Relaxed point defects in Y2O2Te (I4/mmm)

Each is one defect in a periodic cell, named by the atoms that it adds and removes. Nearby atoms may have rearranged, and its site needn't be the most stable one. Unless it was free, the lattice is the bulk crystal's, which may come from another functional.

Te in place of one Y atom (O24Te13Y23, charge -5), relaxed in r2SCAN:
60
Lattice="7.8473 -7.8473 0 9.8091 1.9618 -6.2325 9.8091 1.9618 6.2325" pbc="T T T"
Te 13.731 -1.966 -6.22
Y 15.711 -3.962 -4.203
Y 11.796 -3.9 -4.166
Y 11.736 0.023 -4.2
Y 15.658 -0.038 -4.159
O 15.491 -5.898 -3.368
O 17.655 -3.74 -3.375
O 9.797 -0.2 -3.37
O 11.954 1.965 -3.366
O 11.797 -5.89 -3.113
O 9.807 -3.898 -3.116
O 13.722 -3.908 -3.083
O 11.787 -1.97 -3.079
O 15.669 -1.967 -3.078
O 13.728 -0.024 -3.081
O 17.646 -0.038 -3.117
O 15.657 1.954 -3.117
Y 13.815 -5.899 -2.055
Y 17.654 -2.065 -2.057
Y 9.8 -1.878 -2.056
Y 17.626 1.935 -2.052
Y 13.633 1.968 -2.059
Y 9.824 -5.873 -2.049
Y 5.895 -1.957 -1.975
Y 13.725 -1.97 -1.979
Y 21.557 -1.985 -1.981
Te 9.782 1.946 -0.933
Te 7.87 -3.97 -0.068
Te 23.57 -3.926 -0.079
Te 3.871 0.004 -0.076
Te 19.608 0.029 -0.071
Te 11.674 -4.02 0.005
Te 15.8 0.103 0.007
Te 19.837 -3.72 0.056
Te 15.407 -3.635 0.107
Te 12.063 -0.294 0.109
Te 7.591 -0.229 0.051
Y 9.779 -5.91 1.992
Y 13.696 -5.875 2.035
Y 9.814 -2 2.038
Y 17.64 -1.934 2.037
Y 13.76 1.94 2.037
Y 9.805 1.956 2.015
Y 17.673 1.975 2
Y 13.729 -1.966 2.119
O 11.779 -5.859 3.112
O 15.676 -5.896 3.071
O 9.83 -3.916 3.123
O 17.66 -3.916 3.081
O 9.794 -0.018 3.082
O 17.622 -0.021 3.128
O 15.674 1.921 3.122
O 11.779 1.961 3.072
O 13.729 -3.942 3.182
O 11.75 -1.967 3.172
O 15.704 -1.97 3.175
O 13.725 0.005 3.186
Y 15.704 -3.948 4.204
Y 11.747 0.008 4.204
Te 9.787 1.951 6.122

Te in place of one Y atom (O24Te13Y23, charge -2, atomic moments summing to 0.6 μB), loosely relaxed in r2SCAN:
60
Lattice="7.8473 -7.8473 0 9.8091 1.9618 -6.2325 9.8091 1.9618 6.2325" pbc="T T T"
Y 15.742 -3.99 -4.163
Y 19.573 -3.967 -4.178
Y 7.878 0.036 -4.172
Y 15.66 -0.027 -4.183
Y 11.706 0.058 -4.159
O 17.66 -3.766 -3.256
O 15.519 -5.904 -3.24
O 9.789 -0.167 -3.247
O 11.917 1.971 -3.235
O 13.72 -3.915 -3.122
O 11.783 -1.974 -3.123
O 15.674 -1.958 -3.117
O 13.729 -0.017 -3.116
O 17.641 -0.008 -3.126
O 15.677 1.949 -3.117
Y 13.746 -5.905 -2.064
Y 13.725 -1.97 -2.064
Y 17.659 -1.995 -2.075
Y 9.796 -1.947 -2.076
Y 13.695 1.971 -2.065
Y 9.821 -5.874 -2.033
Y 5.875 -1.976 -2.038
Y 21.578 -1.967 -2.038
Y 17.628 1.941 -2.028
Te 17.646 -5.881 -0.869
Te 23.541 -3.998 -0.049
Te 7.962 -3.931 -0.046
Te 11.877 -3.892 0.018
Te 15.662 -3.854 -0.049
Te 19.804 -3.751 0.031
Te 7.603 -0.172 0.03
Te 11.802 -0.101 -0.036
Te 15.633 -0.061 0.016
Te 3.83 0.031 -0.046
Te 19.582 0.023 -0.046
Y 13.708 -5.899 2.033
Y 9.795 -1.984 2.037
Y 17.661 -1.95 2.032
Y 21.604 -1.945 2.037
Y 13.745 1.964 2.034
Y 13.728 -1.966 2.059
Y 9.804 1.956 2.117
O 11.793 -5.855 3.103
O 15.668 -5.896 3.11
O 9.841 -3.899 3.114
O 13.746 -3.925 3.116
O 17.656 -3.91 3.123
O 21.58 -3.922 3.11
O 11.77 -1.951 3.109
O 15.689 -1.987 3.105
O 19.627 -1.963 3.097
O 9.797 -0.022 3.126
O 13.707 -0.015 3.117
O 17.615 -0.037 3.113
O 15.653 1.915 3.112
O 11.782 1.958 3.113
Y 15.687 -3.93 4.212
Y 11.764 -0.009 4.213
Te 17.599 -5.876 6.176
Te 13.772 -1.985 6.209

Y in place of one O atom (O23Te12Y25, charge +1, atomic moments summing to 1.3 μB), loosely relaxed in r2SCAN:
60
Lattice="7.8473 -7.8473 0 9.8091 1.9618 -6.2325 9.8091 1.9618 6.2325" pbc="T T T"
Y 15.634 -3.957 -4.862
Y 11.88 -0.092 -4.307
Y 11.896 -3.944 -4.158
O 9.906 -0.204 -3.227
O 11.821 1.869 -3.205
O 11.801 -5.889 -3.108
O 13.961 -3.961 -3.051
O 21.509 -3.925 -3.078
O 7.865 -1.996 -3.098
O 11.859 -2.022 -3.103
O 5.92 -0.003 -3.106
O 13.791 -0.045 -3.127
O 15.848 -5.949 -2.942
O 15.856 -1.978 -2.941
Y 16.148 -3.973 -2.125
Y 9.834 -2.106 -2.061
Y 13.753 1.943 -2.065
Y 13.662 -6.004 -1.955
Y 9.799 -5.875 -2.043
Y 5.913 -1.964 -1.984
Y 13.703 -1.903 -1.971
Y 21.522 -1.934 -2.013
Y 17.909 -1.535 -1.951
Y 10.086 1.5 -1.971
Te 19.119 -3.94 -0.264
Te 7.874 -3.978 -0.005
Te 11.681 -3.898 -0.048
Te 23.265 -3.915 0.008
Te 3.984 -3.822 0.012
Te 19.821 -0.075 0.03
Te 7.885 -0.001 -0.029
Te 11.953 0.004 0.019
Te 3.876 0.069 -0.001
Te 15.879 0.098 -0.003
Te 19.518 3.804 -0.007
Te 15.333 -3.829 0.486
Y 9.871 -1.875 1.93
Y 9.779 -5.888 2.036
Y 17.62 -5.818 2.005
Y 5.929 -1.982 2.023
Y 17.624 -1.974 2.023
Y 13.642 -5.857 2.086
Y 17.697 1.916 2.072
Y 13.762 1.951 2.051
Y 13.685 -1.913 2.153
O 9.822 -3.867 3.024
O 19.656 -2.011 3.015
O 7.911 -1.811 2.99
O 15.645 -5.852 3.112
O 17.648 -3.906 3.141
O 11.733 -1.897 3.145
O 5.871 0.004 3.095
O 9.82 0.073 3.073
O 11.771 2.011 3.054
O 13.647 -3.894 3.223
O 15.681 -1.918 3.161
O 13.736 0.056 3.181
Y 15.667 -3.892 4.191
Y 7.855 0.09 4.15
Y 11.736 0.076 4.193

Y in place of one O atom (O23Te12Y25, charge +3, atomic moments summing to 1.4 μB), loosely relaxed in r2SCAN:
60
Lattice="7.8473 -7.8473 0 9.8091 1.9618 -6.2325 9.8091 1.9618 6.2325" pbc="T T T"
Y 15.54 -4.006 -4.994
Y 11.887 -0.102 -4.295
Y 11.912 -3.947 -4.15
O 9.922 -0.249 -3.216
O 11.766 1.875 -3.18
O 11.833 -5.884 -3.085
O 14.017 -3.962 -3.085
O 21.485 -3.911 -3.079
O 7.872 -2.022 -3.096
O 11.877 -2.038 -3.086
O 5.959 0.001 -3.087
O 13.793 -0.04 -3.123
O 15.924 -5.953 -2.913
O 15.906 -1.923 -2.873
Y 16.213 -3.947 -2.213
Y 9.807 -5.882 -2.052
Y 9.838 -2.161 -2.07
Y 13.736 1.945 -2.064
Y 13.704 -5.994 -1.958
Y 5.921 -1.983 -1.996
Y 13.726 -1.904 -1.968
Y 21.519 -1.915 -2.019
Y 17.897 -1.394 -1.866
Y 10.085 1.365 -1.9
Te 18.983 -3.963 -0.345
Te 7.802 -4.023 0.011
Te 11.583 -3.889 -0.016
Te 23.197 -3.929 -0.011
Te 3.966 -3.807 -0.001
Te 7.967 -0.056 -0.019
Te 12.027 0.024 0.04
Te 3.932 0.081 0.017
Te 15.898 0.128 0.027
Te 19.529 3.806 0.008
Te 19.837 -0.092 0.07
Te 15.233 -3.859 0.376
Y 9.864 -1.86 1.949
Y 9.804 -5.871 2.036
Y 17.635 -5.832 2.022
Y 5.924 -1.953 2.037
Y 17.63 -1.976 2.008
Y 13.617 -5.85 2.086
Y 13.673 -1.903 2.137
Y 13.797 1.948 2.08
Y 17.717 1.886 2.075
O 19.662 -2.039 2.988
O 7.907 -1.763 3.02
O 11.787 2.016 3.05
O 15.639 -5.834 3.071
O 9.759 -3.857 3.075
O 17.649 -3.91 3.111
O 11.724 -1.891 3.145
O 15.678 -1.924 3.111
O 5.859 0.023 3.102
O 9.822 0.087 3.101
O 13.636 -3.888 3.197
O 13.749 0.051 3.194
Y 15.663 -3.879 4.131
Y 7.839 0.146 4.162
Y 11.745 0.079 4.195

Y in place of one O atom (O23Te12Y25, charge +5), loosely relaxed in r2SCAN:
60
Lattice="7.8473 -7.8473 0 9.8091 1.9618 -6.2325 9.8091 1.9618 6.2325" pbc="T T T"
Y 15.35 -3.988 -4.872
Y 11.893 -0.108 -4.302
Y 11.849 -3.947 -4.151
O 9.925 -0.26 -3.23
O 11.752 1.891 -3.194
O 11.819 -5.881 -3.081
O 14.024 -3.968 -3.063
O 21.511 -3.921 -3.07
O 7.87 -2.012 -3.101
O 11.875 -2.044 -3.084
O 13.819 -0.069 -3.139
O 5.981 0.035 -3.092
O 16.028 -5.831 -2.955
O 16.007 -2.078 -2.937
Y 9.826 -2.168 -2.072
Y 13.75 1.915 -2.074
Y 16.286 -3.958 -2.017
Y 5.935 -1.964 -1.999
Y 13.719 -1.914 -1.971
Y 21.521 -1.912 -2.026
Y 13.676 -5.985 -1.945
Y 10.127 1.287 -1.864
Y 17.929 -1.327 -1.848
Te 18.946 -3.955 -0.411
Te 11.557 -3.893 -0.029
Te 23.198 -3.89 -0.005
Te 3.988 -3.826 -0.02
Te 7.947 -0.046 -0.042
Te 3.914 0.052 0.017
Te 15.881 0.128 0.001
Te 19.426 3.884 0.035
Te 7.768 -4.12 0.081
Te 19.861 -0.063 0.07
Te 12.051 0.005 0.061
Te 15.125 -3.843 0.405
Y 9.868 -1.86 1.936
Y 9.94 -5.878 1.958
Y 17.641 -5.849 2.003
Y 17.617 -1.952 1.989
Y 5.948 -1.948 2.009
Y 13.636 -5.865 2.1
Y 13.801 1.947 2.089
Y 17.731 1.895 2.06
Y 13.665 -1.88 2.17
O 19.637 -2.038 2.983
O 7.908 -1.755 3.003
O 11.781 2.014 3.038
O 15.65 -5.829 3.057
O 9.738 -3.898 3.061
O 17.643 -3.905 3.057
O 15.686 -1.916 3.113
O 5.867 0.011 3.1
O 9.817 0.089 3.097
O 13.648 -3.885 3.21
O 11.711 -1.89 3.155
O 13.752 0.068 3.22
Y 15.695 -3.875 4.099
Y 19.594 -3.927 4.168
Y 11.729 0.091 4.197
Y 7.847 0.159 4.16

Y in place of one O atom (O23Te12Y25, charge +2, atomic moments summing to 0.8 μB), loosely relaxed in r2SCAN:
60
Lattice="7.8473 -7.8473 0 9.8091 1.9618 -6.2325 9.8091 1.9618 6.2325" pbc="T T T"
Y 15.638 -3.956 -4.885
Y 11.888 -0.102 -4.314
Y 11.899 -3.944 -4.159
O 9.912 -0.205 -3.244
O 11.833 1.863 -3.211
O 11.803 -5.892 -3.109
O 13.962 -3.964 -3.057
O 21.505 -3.921 -3.059
O 7.864 -1.992 -3.107
O 11.857 -2.024 -3.101
O 13.798 -0.05 -3.131
O 5.931 -0.002 -3.11
O 15.856 -5.941 -2.946
O 15.85 -1.977 -2.935
Y 16.129 -3.976 -2.151
Y 9.829 -2.109 -2.075
Y 13.759 1.936 -2.06
Y 13.659 -6.007 -1.967
Y 9.796 -5.872 -2.047
Y 5.917 -1.965 -1.991
Y 13.699 -1.9 -1.97
Y 21.528 -1.921 -2.004
Y 17.893 -1.533 -1.963
Y 10.095 1.488 -2
Te 19.047 -3.967 -0.257
Te 7.805 -3.932 -0.007
Te 11.608 -3.932 -0.041
Te 23.274 -3.927 0.012
Te 3.95 -3.85 0.004
Te 19.785 -0.095 0.027
Te 3.99 0.047 0.017
Te 7.997 0.017 -0.035
Te 12.004 0.01 0.016
Te 15.897 0.087 -0.002
Te 19.573 3.836 -0.002
Te 15.274 -3.821 0.463
Y 9.87 -1.868 1.938
Y 9.783 -5.879 2.048
Y 17.622 -5.824 2.036
Y 5.92 -1.969 2.023
Y 17.622 -1.972 2.021
Y 13.635 -5.852 2.108
Y 13.767 1.945 2.055
Y 17.695 1.909 2.052
Y 13.681 -1.899 2.159
O 9.817 -3.86 3.042
O 19.652 -2.015 3.007
O 7.907 -1.81 3.003
O 15.643 -5.849 3.117
O 17.643 -3.903 3.144
O 11.73 -1.892 3.146
O 5.877 0.004 3.1
O 9.821 0.071 3.092
O 11.775 2.01 3.064
O 13.643 -3.888 3.22
O 15.677 -1.914 3.152
O 13.738 0.058 3.192
Y 15.663 -3.884 4.186
Y 7.854 0.093 4.168
Y 11.736 0.075 4.203

Y in place of one O atom (O23Te12Y25, charge +4, atomic moments summing to 0.6 μB), loosely relaxed in r2SCAN:
60
Lattice="7.8473 -7.8473 0 9.8091 1.9618 -6.2325 9.8091 1.9618 6.2325" pbc="T T T"
Y 15.448 -3.969 -4.852
Y 11.896 -0.111 -4.299
Y 11.866 -3.946 -4.152
O 9.921 -0.241 -3.234
O 11.785 1.861 -3.191
O 11.822 -5.879 -3.088
O 14.025 -3.963 -3.062
O 21.49 -3.921 -3.067
O 11.876 -2.04 -3.088
O 13.813 -0.064 -3.134
O 5.962 0.019 -3.094
O 15.936 -5.88 -2.929
O 15.931 -2.029 -2.924
Y 9.795 -5.88 -2.053
Y 16.264 -3.959 -2.077
Y 9.829 -2.148 -2.074
Y 13.747 1.924 -2.072
Y 5.932 -1.97 -2
Y 13.72 -1.91 -1.962
Y 21.524 -1.914 -2.025
Y 13.682 -5.992 -1.946
Y 17.923 -1.395 -1.895
Y 10.114 1.359 -1.917
Te 18.995 -3.954 -0.333
Te 7.768 -4.058 0.028
Te 4.004 -3.853 -0.01
Te 11.575 -3.896 -0.027
Te 23.243 -3.89 -0.001
Te 7.961 -0.043 -0.037
Te 12.032 0.017 0.046
Te 3.908 0.051 0.019
Te 15.888 0.117 0.004
Te 19.441 3.867 0.021
Te 19.845 -0.067 0.056
Te 15.191 -3.858 0.408
Y 9.876 -1.858 1.937
Y 9.818 -5.878 2.031
Y 17.639 -5.843 2.011
Y 5.936 -1.955 2.017
Y 17.627 -1.961 1.997
Y 13.614 -5.862 2.096
Y 13.791 1.949 2.083
Y 17.713 1.899 2.063
Y 13.672 -1.889 2.151
O 19.646 -2.031 2.991
O 7.908 -1.773 3
O 15.641 -5.838 3.063
O 9.776 -3.86 3.059
O 17.646 -3.908 3.085
O 11.728 -1.886 3.149
O 15.684 -1.919 3.112
O 5.864 0.012 3.097
O 17.68 -0.047 3.126
O 9.823 0.083 3.095
O 11.782 2.016 3.051
O 13.646 -3.888 3.204
O 13.752 0.061 3.203
Y 15.687 -3.881 4.1
Y 7.848 0.139 4.154
Y 11.739 0.086 4.194

Y in place of one Te atom (O24Te11Y25, charge +1, atomic moments summing to 1.2 μB), loosely relaxed in r2SCAN:
60
Lattice="7.8473 -7.8473 0 9.8091 1.9618 -6.2325 9.8091 1.9618 6.2325" pbc="T T T"
Y 11.802 -3.873 -4.182
Y 15.651 -0.048 -4.183
Y 15.664 -3.938 -4.087
Y 19.644 -3.924 -4.07
Y 7.807 -0.002 -4.074
Y 11.795 0.026 -4.083
O 13.708 -3.919 -3.056
O 7.824 -2.006 -3.075
O 11.77 -1.953 -3.069
O 15.677 -1.967 -3.065
O 19.624 -1.913 -3.068
O 5.828 -0.017 -3.056
O 15.647 -5.9 -2.982
O 17.658 -3.913 -3.031
O 21.622 -3.901 -3.047
O 9.797 -0.007 -3.044
O 13.744 -0.006 -3.049
O 11.806 1.981 -2.961
Y 13.681 -5.886 -1.992
Y 17.647 -5.886 -2.004
Y 9.799 -1.969 -2.019
Y 13.724 -1.963 -1.977
Y 17.646 -1.948 -2.016
Y 13.775 1.964 -1.987
Te 7.87 -4.516 -0.008
Te 15.77 -4.046 -0.011
Te 23.98 -3.977 -0.007
Te 11.788 -3.851 -0.014
Te 19.785 -3.619 0.005
Te 7.664 -0.305 -0.021
Te 15.661 -0.07 -0.005
Te 3.468 0.055 -0.009
Te 11.677 0.124 -0.008
Te 19.579 0.594 -0.003
Y 13.674 -5.884 1.977
Y 17.649 -5.883 1.991
Y 9.803 -1.972 2.005
Y 13.724 -1.958 1.966
Y 17.648 -1.953 2.007
Y 13.766 1.964 1.982
O 15.643 -5.902 2.951
O 13.705 -3.914 3.042
O 17.651 -3.915 3.031
O 21.618 -3.905 3.046
O 5.828 -0.019 3.037
O 9.791 -0.007 3.02
O 13.739 -0.003 3.049
O 11.8 1.978 2.972
O 7.825 -2.007 3.058
O 11.772 -1.954 3.057
O 15.677 -1.968 3.06
O 19.623 -1.917 3.064
Y 15.655 -3.947 4.073
Y 19.639 -3.92 4.063
Y 7.806 0.003 4.06
Y 11.781 0.018 4.078
Y 11.797 -3.874 4.173
Y 15.647 -0.048 4.172
Y 17.647 -5.885 6.21
Te 13.726 -1.96 6.217

Y in place of one Te atom (O24Te11Y25, charge +3, atomic moments summing to 1.3 μB), relaxed in r2SCAN:
60
Lattice="7.8473 -7.8473 0 9.8091 1.9618 -6.2325 9.8091 1.9618 6.2325" pbc="T T T"
Y 11.825 -3.855 -4.18
Y 15.628 -0.065 -4.181
Y 15.662 -3.929 -4.046
Y 19.674 -3.878 -4.01
Y 7.776 -0.043 -4.01
Y 11.792 0.01 -4.047
O 11.772 -1.956 -3.051
O 15.661 -5.908 -2.984
O 13.711 -3.917 -3.039
O 17.669 -3.928 -3.026
O 21.641 -3.898 -3.033
O 7.818 -2.026 -3.043
O 15.676 -1.966 -3.05
O 19.628 -1.893 -3.042
O 5.808 -0.022 -3.036
O 9.783 0.007 -3.033
O 13.739 -0.007 -3.04
O 11.787 1.987 -2.981
Y 13.691 -5.881 -1.992
Y 17.648 -5.886 -1.964
Y 9.809 -1.967 -2.015
Y 13.724 -1.962 -1.954
Y 17.638 -1.953 -2.013
Y 13.759 1.957 -1.993
Te 7.86 -4.69 -0.005
Te 15.773 -4.036 -0.007
Te 24.184 -3.966 -0.002
Te 11.764 -3.875 -0.007
Te 19.847 -3.61 -0.001
Te 7.603 -0.313 -0.012
Te 3.267 0.045 -0.007
Te 15.683 -0.046 -0.007
Te 11.674 0.115 -0.007
Te 19.589 0.768 -0.003
Y 13.723 -1.959 1.942
Y 13.69 -5.878 1.981
Y 17.648 -5.883 1.952
Y 9.81 -1.967 2.001
Y 17.638 -1.954 2.003
Y 13.757 1.96 1.981
O 15.661 -5.908 2.969
O 13.709 -3.914 3.028
O 17.664 -3.929 3.021
O 21.639 -3.899 3.025
O 7.82 -2.026 3.031
O 11.772 -1.955 3.039
O 15.675 -1.965 3.04
O 19.629 -1.896 3.032
O 5.809 -0.023 3.021
O 9.78 0.008 3.014
O 13.736 -0.005 3.028
O 11.787 1.986 2.972
Y 15.656 -3.931 4.035
Y 19.672 -3.879 3.999
Y 7.775 -0.041 4
Y 11.786 0.009 4.035
Y 11.82 -3.856 4.169
Y 15.623 -0.066 4.168
Y 17.647 -5.884 6.218
Te 13.726 -1.961 6.222

Y in place of one Te atom (O24Te11Y25, charge +5), loosely relaxed in r2SCAN:
60
Lattice="7.8473 -7.8473 0 9.8091 1.9618 -6.2325 9.8091 1.9618 6.2325" pbc="T T T"
Te 13.728 -1.961 -6.229
Y 17.649 -5.885 -6.03
Y 11.821 -3.861 -4.17
Y 15.63 -0.058 -4.17
Y 15.615 -3.85 -4.021
Y 19.713 -3.817 -4.013
Y 7.738 -0.101 -4.011
Y 11.836 -0.071 -4.022
O 15.698 -5.898 -3.087
O 17.666 -3.938 -3.099
O 9.785 0.015 -3.1
O 11.747 1.979 -3.091
O 13.704 -3.908 -3.019
O 21.657 -3.897 -3.03
O 7.814 -2.045 -3.023
O 11.779 -1.981 -3.012
O 15.668 -1.941 -3.013
O 19.633 -1.873 -3.022
O 5.794 -0.024 -3.032
O 13.743 -0.015 -3.02
Y 13.723 -5.88 -2.014
Y 17.648 -5.884 -1.982
Y 9.806 -1.961 -2.014
Y 17.641 -1.962 -2.013
Y 13.723 1.957 -2.015
Y 13.724 -1.962 -1.903
Te 7.839 -4.782 -0.01
Te 15.79 -4.028 -0.02
Te 11.743 -3.941 -0.002
Te 24.394 -3.926 -0.011
Te 19.884 -3.645 -0.01
Te 7.564 -0.276 -0.015
Te 3.056 0.002 -0.012
Te 15.706 0.019 -0.007
Te 11.657 0.105 -0.023
Te 19.608 0.859 -0.011
Y 17.648 -5.884 1.944
Y 13.724 -1.96 1.91
Y 13.724 -5.872 1.996
Y 9.813 -1.959 1.993
Y 17.636 -1.96 1.993
Y 13.725 1.954 1.995
O 15.696 -5.9 3.029
O 13.715 -3.906 3.019
O 17.663 -3.93 3.037
O 21.647 -3.904 3.027
O 7.822 -2.04 3.017
O 11.779 -1.969 3.011
O 15.67 -1.949 3.012
O 19.626 -1.883 3.018
O 5.798 -0.017 3.026
O 9.782 0.011 3.039
O 13.734 -0.013 3.018
O 11.755 1.976 3.027
Y 15.645 -3.884 4.006
Y 19.678 -3.851 3.993
Y 7.766 -0.072 3.996
Y 11.8 -0.039 4.006
Y 11.832 -3.849 4.169
Y 15.613 -0.072 4.17

Y in place of one Te atom (O24Te11Y25, charge +2, atomic moments summing to 1.9 μB), loosely relaxed in r2SCAN:
60
Lattice="7.8473 -7.8473 0 9.8091 1.9618 -6.2325 9.8091 1.9618 6.2325" pbc="T T T"
Y 11.806 -3.876 -4.172
Y 15.634 -0.064 -4.183
Y 15.673 -3.925 -4.083
Y 7.815 -0.014 -4.065
Y 11.79 0.004 -4.058
Y 19.67 -3.887 -4.039
O 13.712 -3.923 -3.057
O 7.827 -2.01 -3.065
O 11.769 -1.965 -3.053
O 15.676 -1.966 -3.051
O 19.629 -1.902 -3.055
O 5.827 -0.014 -3.063
O 15.673 -5.896 -2.996
O 17.673 -3.925 -3.039
O 21.635 -3.898 -3.041
O 9.796 0.002 -3.021
O 13.737 -0.011 -3.042
O 11.789 1.985 -2.988
Y 13.698 -5.886 -2.007
Y 17.649 -5.884 -1.973
Y 9.799 -1.976 -2.016
Y 13.725 -1.972 -1.964
Y 17.641 -1.955 -2.017
Y 13.759 1.958 -1.995
Te 7.861 -4.572 -0.004
Te 15.787 -4.038 -0.01
Te 24.117 -3.957 -0.013
Te 11.794 -3.871 -0.006
Te 19.839 -3.636 -0.002
Te 7.607 -0.285 -0.013
Te 3.332 0.033 0.002
Te 15.657 -0.049 -0.015
Te 11.661 0.116 -0.005
Te 19.584 0.651 -0.008
Y 13.69 -5.878 1.984
Y 17.646 -5.885 1.961
Y 9.808 -1.966 2.005
Y 13.724 -1.948 1.953
Y 17.648 -1.945 2.005
Y 13.749 1.964 1.996
O 15.66 -5.906 2.977
O 13.712 -3.909 3.032
O 17.652 -3.924 3.009
O 7.82 -2.018 3.044
O 11.772 -1.955 3.041
O 15.678 -1.957 3.045
O 5.816 -0.023 3.031
O 9.776 0.004 3.027
O 13.735 0.001 3.048
O 11.774 1.975 2.986
O 21.62 -3.908 3.053
O 19.619 -1.912 3.055
Y 15.66 -3.926 4.048
Y 7.78 -0.032 4.03
Y 19.631 -3.907 4.055
Y 11.774 0.004 4.073
Y 11.814 -3.858 4.173
Y 15.641 -0.044 4.161
Y 17.646 -5.885 6.208
Te 13.728 -1.962 6.219

Y in place of one Te atom (O24Te11Y25, charge +4, atomic moments summing to 0.6 μB), loosely relaxed in r2SCAN:
60
Lattice="7.8473 -7.8473 0 9.8091 1.9618 -6.2325 9.8091 1.9618 6.2325" pbc="T T T"
Y 17.647 -5.884 -6.197
Y 11.826 -3.857 -4.17
Y 15.627 -0.06 -4.168
Y 15.647 -3.878 -4.011
Y 19.677 -3.854 -3.996
Y 7.768 -0.071 -3.996
Y 11.805 -0.037 -4.009
O 15.679 -5.9 -3.027
O 13.712 -3.911 -3.026
O 17.666 -3.914 -3.028
O 21.647 -3.9 -3.034
O 7.816 -2.037 -3.027
O 11.775 -1.974 -3.019
O 15.672 -1.946 -3.018
O 19.631 -1.884 -3.026
O 5.802 -0.023 -3.035
O 9.783 -0.005 -3.034
O 13.738 -0.01 -3.026
O 11.77 1.98 -3.015
Y 13.708 -5.879 -2.001
Y 17.647 -5.884 -1.971
Y 9.805 -1.976 -2.001
Y 17.641 -1.943 -1.998
Y 13.743 1.957 -1.999
Y 13.724 -1.96 -1.919
Te 7.848 -4.729 -0.006
Te 15.778 -4.018 -0.013
Te 11.756 -3.925 -0.005
Te 24.337 -3.935 -0.001
Te 19.887 -3.639 -0.002
Te 7.563 -0.284 -0.013
Te 3.113 0.012 -0.005
Te 15.689 0.004 -0.003
Te 11.664 0.1 -0.014
Te 19.6 0.803 -0.002
Y 17.649 -5.883 1.939
Y 13.724 -1.961 1.919
Y 13.704 -5.874 1.984
Y 9.81 -1.979 1.984
Y 17.639 -1.944 1.987
Y 13.742 1.954 1.988
O 15.677 -5.901 2.977
O 13.715 -3.911 3.023
O 17.665 -3.914 2.996
O 21.644 -3.903 3.03
O 7.822 -2.033 3.021
O 11.776 -1.97 3.015
O 15.672 -1.953 3.017
O 19.628 -1.888 3.022
O 5.805 -0.016 3.029
O 9.783 -0.008 2.989
O 13.732 -0.011 3.023
O 11.771 1.978 2.988
Y 15.661 -3.903 3.996
Y 19.663 -3.868 3.982
Y 7.789 -0.049 3.983
Y 11.783 -0.025 3.997
Y 11.828 -3.853 4.166
Y 15.615 -0.072 4.168
Te 13.727 -1.962 6.228
